Relaxed surfaces of Na8Al4GaBSi6O26HF (P1)

Miller indices refer to the conventional cell with roughly a = 8.6 Å, b = 8.6 Å, c = 8.6 Å, alpha = 90.0°, beta = 90.1°, gamma = 89.8°. A slab's termination, or an adsorbate's site, needn't be the most stable one. Unless it was free, the lattice is the bulk crystal's, which may come from another functional.

A (010) slab (8 Al, 2 B, 2 F, 2 Ga, 2 H, 16 Na, 52 O and 12 Si atoms), relaxed in r2SCAN with the first 51 atoms held:
96
Lattice="8.5911 0 0 0.0223 8.6448 0 0 0 32.0903" pbc="T T F"
Na 5.871 5.585 11.669
O 0.721 3.065 11.77
O 8.222 5.57 11.82
O 5.712 7.94 11.873
O 3.302 0.796 11.979
O 1.611 7.52 12.53
O 7.329 1.216 12.56
F 4.477 4.333 12.953
Al 0.103 2.159 13.125
Al 0.291 6.53 13.111
Si 6.531 8.579 13.136
Si 2.424 0.117 13.171
O 7.552 7.474 13.73
O 1.407 1.215 13.801
Na 5.712 2.865 14.243
O 8.026 3.242 14.302
O 0.987 5.456 14.288
Na 3.288 5.783 14.31
O 5.568 0.48 14.352
O 3.367 8.146 14.369
Si 0.185 4.371 15.191
B 4.477 8.641 15.205
O 3.965 1.113 16.045
O 7.649 5.2 16.013
O 4.969 7.525 16.046
Na 7.29 7.494 16
Na 1.595 1.27 16.155
O 1.249 3.611 16.151
O 5.669 3.057 16.555
O 3.242 5.628 16.653
Si 4.567 2.071 17.224
Al 2.351 4.281 17.317
Ga 6.587 4.464 17.277
Si 4.352 6.638 17.271
O 0.024 0.137 17.605
O 3.33 2.929 17.844
O 5.543 5.784 17.978
O 8.015 7.537 18.134
O 5.227 1.246 18.465
O 3.716 7.553 18.455
O 7.553 3.819 18.681
O 1.496 4.888 18.711
Na 1.525 7.242 18.838
H 7.342 7.817 18.775
Na 7.456 1.61 18.882
Al 4.477 0.06 19.514
Si 0.221 4.353 19.556
Na 3.112 3.101 20.245
Na 5.902 5.59 20.304
O 0.753 3.071 20.404
O 8.253 5.576 20.454
O 4.051 0.822 7.561
Na 1.841 1.025 7.589
O 0.241 4.187 7.725
O 5.768 2.963 7.942
O 3.039 5.708 8.012
H 7.973 7.857 8.091
O 0.33 7.963 8.243
Ga 7.078 4.167 8.326
Si 4.46 2.087 8.424
Al 1.873 4.364 8.431
O 5.813 5.778 8.512
O 3.062 3.032 8.638
Si 4.336 6.303 8.674
O 0.386 0.36 9.282
O 4.014 7.319 9.863
O 4.896 1.53 9.961
O 7.413 3.877 10.129
O 1.455 4.852 10.086
Na 1.528 7.197 10.145
Na 7.242 1.577 10.169
Al 4.473 0.096 10.851
Si 0.163 4.333 10.923
Na 3.076 3.002 11.196
O 5.794 7.954 20.496
O 3.376 0.811 20.648
O 1.589 7.591 21.125
O 7.326 1.281 21.326
F 4.512 4.268 21.636
Al 0.334 6.56 21.714
Si 2.415 0.17 21.784
Al 0.158 2.204 21.791
Si 6.596 8.556 21.775
O 1.465 1.294 22.422
O 7.606 7.464 22.412
Na 5.721 2.707 22.623
O 5.501 0.359 22.949
O 8.057 3.258 23.045
O 0.997 5.455 22.957
O 3.291 8.129 22.99
Na 3.388 5.671 23.058
B 4.612 7.984 23.403
Si 8.577 4.55 23.817
O 4.983 6.931 24.079
Na 7.024 7.035 24.771
O 7.944 5.06 25.117

A (101) slab (8 Al, 2 B, 2 F, 2 Ga, 2 H, 16 Na, 52 O and 12 Si atoms), relaxed in r2SCAN with the first 36 atoms held:
96
Lattice="8.6346 0 0 -0.0367 12.2034 0 0 0 27.2018" pbc="T T F"
Na 1.423 11.996 11.406
O 3.771 0.143 11.607
O 7.247 3.489 11.561
Na 5.503 5.905 11.603
Si 8.469 4.557 11.747
O 7.847 6.054 11.676
O 7.336 8.887 11.688
O 2.952 9.634 11.709
O 3.077 2.659 11.803
Si 4.343 1.631 11.929
Al 4.305 10.716 11.907
Al 8.506 7.639 11.994
H 1.35 1.616 13.03
Na 7.209 1.873 13.227
O 0.545 4.323 13.192
O 0.186 0.014 13.269
O 4.941 1.696 13.432
Na 2.802 7.947 13.359
F 4.15 6.089 13.471
O 4.985 10.466 13.496
Na 2.872 4.214 13.578
O 0.401 7.907 13.64
Na 7.339 10.302 13.586
O 0.711 1.337 13.706
Ga 8.482 4.519 14.865
Al 4.325 1.423 15.041
Si 4.358 10.525 14.992
O 7.222 3.245 15.101
Si 8.42 7.641 15.123
O 3.17 9.421 15.138
O 7.756 6.162 15.209
O 3.031 2.566 15.253
O 3.714 11.992 15.279
Na 1.422 0.066 15.401
Na 5.444 6.261 15.379
O 7.238 8.74 15.376
Na 7.047 3.431 7.019
O 0.238 2.219 7.44
O 5.148 4.353 7.425
O 7.78 0.149 8.822
Si 4.436 4.309 8.812
Si 8.453 1.728 8.856
O 7.282 9.363 9.019
O 3.206 3.28 9.059
O 3.682 5.812 9.132
Ga 8.372 10.759 9.067
Al 4.188 7.389 9.235
O 3.016 8.602 9.157
Na 5.556 0.368 9.33
O 7.122 2.59 9.307
Na 1.399 6.009 9.274
O 1.281 10.411 9.86
O 0.966 1.638 10.044
O 5.481 4.183 10.107
O 5.567 7.756 10.127
Al 2.092 2.97 10.329
B 6.368 3.075 10.44
Si 2.115 9.121 10.407
Si 6.414 9.123 10.382
O 5.484 10.419 10.639
O 1.032 4.362 10.664
O 5.575 1.894 10.931
O 1.221 7.858 10.881
O 1.239 4.301 16.06
O 1.051 7.748 16.117
O 5.558 10.312 16.061
O 5.422 1.765 16.343
Si 6.439 3.01 16.506
Si 2.144 3.067 16.52
Al 2.074 9.121 16.479
B 6.383 9.159 16.506
O 1.016 10.491 16.798
O 5.642 4.387 16.868
O 5.508 8.027 16.9
O 1.386 1.728 17.118
O 7.206 9.601 17.632
O 7.415 2.648 17.746
Al 8.502 1.369 17.837
O 3.105 3.535 17.771
Al 4.301 4.749 17.823
O 3.033 8.658 17.823
Na 3.738 1.08 18.043
Na 1.467 6.416 17.988
Si 8.567 10.42 18.04
O 4.011 6.329 18.219
Si 4.455 7.95 18.176
O 8.052 12.007 18.233
Na 5.621 10.726 18.83
F 3.819 11.704 19.348
O 8.523 6.454 19.445
O 0.488 9.811 19.384
O 5.019 8.585 19.503
H 0.861 8.116 19.818
Na 7.233 8.181 19.75
Na 2.75 9.829 19.826
O 1.02 7.192 20.111

A (10-1) slab (8 Al, 2 B, 2 F, 2 Ga, 2 H, 16 Na, 52 O and 12 Si atoms), relaxed in r2SCAN with the first 48 atoms held:
96
Lattice="8.6346 0 0 0.0251 12.172 0 0 0 28.5929" pbc="T T F"
O 2.995 4.355 11.587
O 7.283 10.293 11.629
O 3.212 7.783 11.822
O 7.234 1.659 11.896
Si 6.415 3.043 12.116
Si 2.146 3.072 12.115
Al 2.116 9.117 12.116
B 6.441 9.156 12.068
O 7.379 4.33 12.334
O 7.28 8.016 12.504
O 3.114 10.53 12.462
O 3.043 1.808 12.576
O 5.593 9.597 13.202
Na 2.844 5.995 13.285
O 0.444 6.275 13.326
Na 7.246 11.949 13.256
O 1.305 3.591 13.4
O 4.977 12.152 13.435
O 5.516 2.839 13.452
O 1.071 8.804 13.487
Si 4.38 10.649 13.49
H 1.387 11.751 13.512
Al 8.549 4.627 13.584
Si 8.463 7.757 13.602
Al 4.337 1.588 13.717
O 0.723 0.252 13.795
Na 5.486 8.005 14.984
O 3.807 10.318 14.976
Na 1.434 1.94 15.077
F 4.192 6.096 15.144
O 7.798 7.833 15.081
O 0.223 11.979 15.115
O 7.889 4.299 15.167
Na 5.546 4.226 15.315
Na 1.496 10.115 15.325
O 3.762 1.816 15.353
Al 4.378 10.608 16.609
Si 8.511 4.362 16.665
Ga 8.524 7.479 16.721
Si 4.406 1.52 16.819
O 5.033 0.023 16.868
O 1.059 3.262 16.854
O 0.588 5.805 16.908
O 1.297 8.615 16.95
O 5.554 9.366 16.893
Na 7.388 0.112 17.033
O 5.607 2.604 17.035
Na 2.915 6.191 17.019
H 0.093 6.003 7.221
O 8.532 6.804 7.718
Na 1.479 8.389 8.729
O 7.79 9.74 9.04
Na 5.486 10.237 8.984
O 0.32 6.431 9.084
F 4.42 12.018 9.162
O 3.679 8.539 9.251
Na 7.048 7.613 9.396
O 4.788 6.289 10.304
Na 2.798 11.42 10.266
O 0.354 11.881 10.284
Si 8.37 10.303 10.389
Na 0.181 4.93 10.568
Si 4.263 7.868 10.551
O 5.553 3.435 10.796
Al 4.452 4.717 10.764
O 1.13 9.534 10.764
O 1.145 2.681 10.871
O 5.624 8.693 10.948
Ga 0.04 1.277 10.952
O 7.312 4.158 17.711
O 3.076 10.321 17.735
O 3.241 1.701 17.925
O 7.262 7.696 18.029
B 6.403 3.095 18.179
O 0.498 0.192 18.313
Al 2.092 3.003 18.286
Si 6.373 9.047 18.266
Si 2.06 9.178 18.279
O 3.079 4.412 18.64
O 7.203 10.368 18.64
O 7.12 1.932 18.793
O 2.796 7.846 18.885
Na 2.691 12.103 19.087
O 5.641 3.736 19.215
Na 6.952 5.735 19.293
Si 8.539 1.349 19.351
Al 8.568 11.062 19.415
O 5.419 8.672 19.539
O 1.214 9.884 19.47
O 1.028 2.462 19.574
Al 4.24 7.479 19.668
Si 4.217 4.31 19.831
O 4.665 5.918 20.092
O 8.194 0.249 20.541
Na 5.716 2.103 20.871
O 3.914 3.431 21.085

A (11-1) slab (12 Al, 3 B, 3 F, 3 Ga, 3 H, 24 Na, 78 O and 18 Si atoms), relaxed in r2SCAN with the first 63 atoms held:
144
Lattice="12.1585 0 0 -6.0368 10.5695 0 0 0 29.8758" pbc="T T F"
O 1.677 5.863 11.763
Al -3.163 7.086 11.774
O -1.786 6.022 11.901
O -0.234 8.847 11.962
O 0.038 4.123 12.071
O 2.644 8.305 12.206
O -2.817 8.726 12.238
O 4.357 0.527 12.4
O 4.27 6.306 12.438
O 9.684 3.513 12.486
O 2.368 3.637 12.478
O 7.764 0.449 12.647
O 7.655 6.581 12.777
F 5.936 10.528 12.849
Na 0.011 6.819 13.067
Na -0.14 2.186 13.464
Na 4.043 9.554 13.641
Na -4.421 9.407 13.774
Al 4.41 0.903 14.096
Al 9.124 3.529 14.147
Si 2.783 3.578 14.057
Si 7.5 0.882 14.189
O 7.727 2.492 14.247
O 4.094 2.622 14.19
Al 4.471 6.114 14.165
Si 7.522 6.166 14.346
O 6.058 5.486 14.56
O 3.199 5.025 14.68
O 8.686 5.108 14.75
O 1.016 7.946 14.74
O 6.002 0.622 14.751
O 1.533 2.95 14.88
H 1.945 7.702 14.88
O 4.301 7.646 15.022
O -2.725 10.466 15.007
O 8.532 0.018 15.085
O 10.432 2.848 15.06
O 7.725 7.532 15.215
Na 5.953 3.366 15.544
O 0.203 6.967 15.515
Na -1.933 6.095 16.245
Na 0.036 9.331 16.196
Na 1.926 5.807 16.425
Ga 1.399 2.468 16.639
B 7.537 7.919 16.626
Si 4.622 7.97 16.593
Si -3.067 10.344 16.589
Si 10.535 2.592 16.657
Al 8.984 0.026 16.764
O -4.371 9.374 16.753
O 4.324 9.532 16.891
O -0.246 1.787 16.952
O 6.148 7.633 17.061
O 2.633 1.246 17.197
O 9.33 1.667 17.228
O -1.691 4.038 17.39
O -1.778 9.816 17.428
O 3.635 7.023 17.476
O -3.68 7.147 17.468
O 1.716 3.959 17.637
F 5.924 3.469 17.839
O 1.606 10.091 17.767
Na 6.121 10.329 18.057
Na 1.656 8.415 6.806
O 3.413 7.18 7.408
O 1.91 10.515 7.532
F 0.213 7.327 8.051
O 0.152 2.896 8.274
O -3.715 8.909 8.261
Na 1.748 5.841 8.656
Na -1.831 7.422 8.66
Si 8.853 0.043 8.839
Na 5.987 0.468 8.757
Al 4.278 7.811 8.763
H 6.891 3.83 9.017
O 6.02 7.539 9.004
O 9.503 1.535 9.111
O 4.015 9.529 9.052
O 2.328 1.461 9.331
Al -1.296 2.596 9.292
Si 7.454 8.178 9.367
Al -3.51 10.293 9.426
Si 1.089 2.511 9.556
O 6.549 3.83 9.922
O -1.816 4.097 10.031
O 5.939 2.542 10.058
O 3.48 6.88 10.054
O -3.826 7.017 10.133
O -1.865 9.993 10.064
O 1.71 10.402 10.061
O 1.69 3.898 10.243
O -4.813 9.498 10.341
O -0.115 1.871 10.468
Na 5.4 10.359 10.754
Na 6.07 5.997 10.935
Na 3.817 2.44 11.037
Na 8.118 2.179 11.071
B 1.418 4.392 11.622
Si -1.493 4.45 11.572
Si 2.991 6.826 11.581
Ga 1.426 9.538 11.622
Si -1.624 9.657 11.656
Na 6.043 5.709 18.292
Na 4.042 2.399 18.496
Na 7.735 2.438 18.583
Si -3.225 7.07 19.018
Al -1.624 4.424 19.066
O -1.881 6.16 19.136
Si 1.479 4.415 19.175
Al 3.14 7.087 19.155
Al -1.679 9.66 19.171
O 1.755 6.015 19.278
Si 1.42 9.645 19.302
O -0.058 9.04 19.526
O -2.905 8.505 19.681
O 1.018 0.865 19.832
O -0.018 4.144 19.762
O 2.593 8.632 19.771
O 9.289 3.54 19.885
O 7.727 6.337 19.862
H 1.932 0.581 20.013
O 4.128 0.629 19.986
O 2.556 3.634 20.129
O 4.513 6.527 20.117
O 7.712 0.439 20.212
Na -0.091 6.943 20.303
O -5.901 10.433 20.5
Na 3.961 10.444 21.106
B 6.976 1.157 21.16
Na -0.15 2.199 21.19
O 7.355 2.469 21.304
Si 8.928 3.057 21.409
Ga 7.608 5.625 21.504
Na -4.289 9.126 21.54
Al 3.471 3.663 21.562
Si 4.31 0.654 21.657
Si 4.666 6.472 21.741
O 5.966 0.588 21.832
O 9.947 1.998 21.958
O 3.919 2.177 22.132
O 8.705 4.473 22.248
O 6.221 6.482 22.239
O 3.916 5.131 22.275
O -2.528 10.079 22.337

A (1-11) slab (12 Al, 3 B, 3 F, 3 Ga, 3 H, 24 Na, 78 O and 18 Si atoms), relaxed in r2SCAN with the first 64 atoms held:
144
Lattice="12.2035 0 0 6.0898 10.5741 0 0 0 29.606" pbc="T T F"
H 7.702 2.665 11.594
O 10.274 8.022 11.648
O 12.146 5.182 11.709
O 13.859 7.966 11.868
O 14.981 5.585 12.008
O 9.583 5.745 11.965
O 11.957 9.986 12.055
O 10.411 3.223 12.185
O 16.523 7.687 12.238
O 9.387 10.519 12.257
O 8.646 0.008 12.443
O 8.011 7.526 12.38
O 7.425 2.799 12.515
O 6.104 3.484 12.462
O 1.792 3.075 12.628
Na 12.004 7.141 12.998
Na 7.967 4.821 13.352
Na 6.151 1.245 13.494
Na 4.192 4.487 13.556
Al 4.615 7.934 13.929
Si 7.734 7.912 13.94
Si 9.118 0.015 13.99
Al 3.015 0.073 13.981
Ga 10.61 2.831 13.954
O 6.247 8.569 14.009
O 10.384 1.027 14.074
Si 13.731 2.725 14.195
O 1.646 1.106 14.336
O 15.741 9.157 14.547
O 8.765 9.018 14.564
O 12.254 3.223 14.651
O 4.384 0.789 14.803
O 4.363 6.464 14.837
O 7.797 6.559 14.825
O 7.839 0.402 14.907
O 9.339 3.729 14.874
O 2.631 3.544 15.081
Na 12.018 0.002 15.175
F 12.192 7.172 15.305
Na 14.054 8.334 15.986
Na 12.36 5.015 16.12
Na 10.321 8.16 16.131
Si 4.583 1.123 16.381
Si 4.424 6.115 16.421
B 3.077 3.575 16.492
Si 9.13 3.601 16.478
Al 7.526 6.136 16.496
Al 7.666 0.943 16.556
O 4.211 4.509 16.618
H 7.728 9.726 16.563
O 6.082 1.669 16.678
O 7.796 4.453 16.838
O 3.519 2.232 16.934
O 8.917 2.072 16.977
O 5.893 6.473 17.024
O 10.459 4.174 17.208
O 15.527 7.006 17.226
O 10.437 10.284 17.154
O 14.151 4.013 17.349
O 8.672 7.069 17.412
O 6.13 10.545 17.431
O 7.451 9.86 17.484
O 14.021 10.136 17.597
Na 5.941 3.628 17.968
Na 13.387 5.26 6.493
O 12.602 7.263 6.885
O 2.026 3.462 7.426
Na 10.418 7.161 7.352
O 8.264 6.923 7.523
O 12.339 6.344 8.085
O 8.953 1.866 8.205
O 6.298 1.14 8.41
Si 2.87 3.49 8.74
Na 13.574 8.062 8.66
Na 12.222 2.914 8.765
O 4.181 4.524 8.82
Si 7.787 6.382 8.896
Al 4.743 0.824 8.987
O 7.748 4.737 9.035
Si 7.782 1.129 9.092
O 3.613 2.051 9.124
Al 8.86 3.424 9.185
Ga 4.543 6.208 9.173
O 6.174 6.819 9.312
O 10.361 4.077 9.84
O 14.016 10.235 9.821
O 15.444 7.206 9.887
O 10.452 10.015 9.872
O 14.084 3.721 10.022
Na 5.976 3.694 10.126
F 12.193 1.063 10.214
O 7.843 2.325 10.224
O 8.603 7.069 10.153
Na 1.994 1.428 10.938
Na 6.428 8.363 10.966
Na 10.257 1.19 11.145
Si 10.638 4.62 11.373
Si 10.483 9.607 11.447
Al 13.73 4.436 11.549
B 9.127 7.074 11.477
Si 15.19 7.111 11.515
Al 13.607 9.687 11.482
Na 1.823 1.375 18.202
Na 10.393 1.025 18.325
Na 6.226 8.26 18.381
Al 10.766 4.406 18.879
Si 13.853 4.447 18.887
O 12.38 5.118 18.941
Si 9.263 7.08 18.923
O 10.558 8.067 18.937
Ga 10.596 9.909 18.941
Al 15.342 7.072 18.977
Si 13.732 9.758 19.143
O 14.011 8.174 19.352
O 14.941 5.453 19.534
O 9.706 5.638 19.511
O 12.262 10.222 19.633
O 10.635 2.864 19.68
O 4.598 7.607 19.768
O 13.839 3.116 19.851
O 9.057 10.521 19.906
O 8.148 7.635 19.964
O 8.691 0.097 20.06
F 6.099 3.781 20.121
Na 12.188 7.065 20.128
Al 8.039 9.149 20.8
O 6.308 9.342 20.8
Na 4.086 3.574 20.853
Na 7.812 5.003 20.854
Si 5.047 8.377 21.113
B 15.712 10.513 21.079
Na 6.793 1.881 21.157
Al 13.047 2.555 21.286
Si 10.222 2.655 21.275
O 10.321 1.005 21.502
Si 3.254 0.57 21.569
O 4.571 1.412 21.599
O 15.98 9.278 21.606
O 8.814 3.209 21.672
O 1.929 1.461 21.943
O 11.629 3.159 21.995
O 5.395 7.232 22.235
O 9.018 9.652 22.168
H 5.54 7.544 23.131
